Relaxed crystal structures

Ni7GaAs2 (I4/mmm), relaxed in PBEsol:
{"group": "I4/mmm", "cell": {"a": 3.61, "c": 18.697}, "sites": [["Ni", "2a", 0, 0, 0], ["Ni", "4d", 0, 0.5, 0.25], ["Ni", "8g", 0, 0.5, 0.0921], ["Ga", "2b", 0, 0, 0.5], ["As", "4e", 0, 0, 0.1698]]}

GaHf3N2 (R3m), relaxed in r2SCAN:
{"group": "R3m", "cell": {"a": 3.159, "c": 29.644}, "sites": [["Hf", "3a", 0, 0, 0], ["Hf", "3a", 0, 0, 0.0969], ["Hf", "3a", 0, 0, 0.8505], ["N", "3a", 0, 0, 0.7164], ["N", "3a", 0, 0, 0.4728], ["Ga", "3a", 0, 0, 0.259]]}

GaHf3N2 (P-6m2), relaxed in r2SCAN:
{"group": "P-6m2", "cell": {"a": 3.182, "c": 9.649}, "sites": [["Hf", "1a", 0, 0, 0], ["Hf", "2i", "2/3", "1/3", 0.2731], ["N", "2h", "1/3", "2/3", 0.143], ["Ga", "1b", 0, 0, 0.5]]}
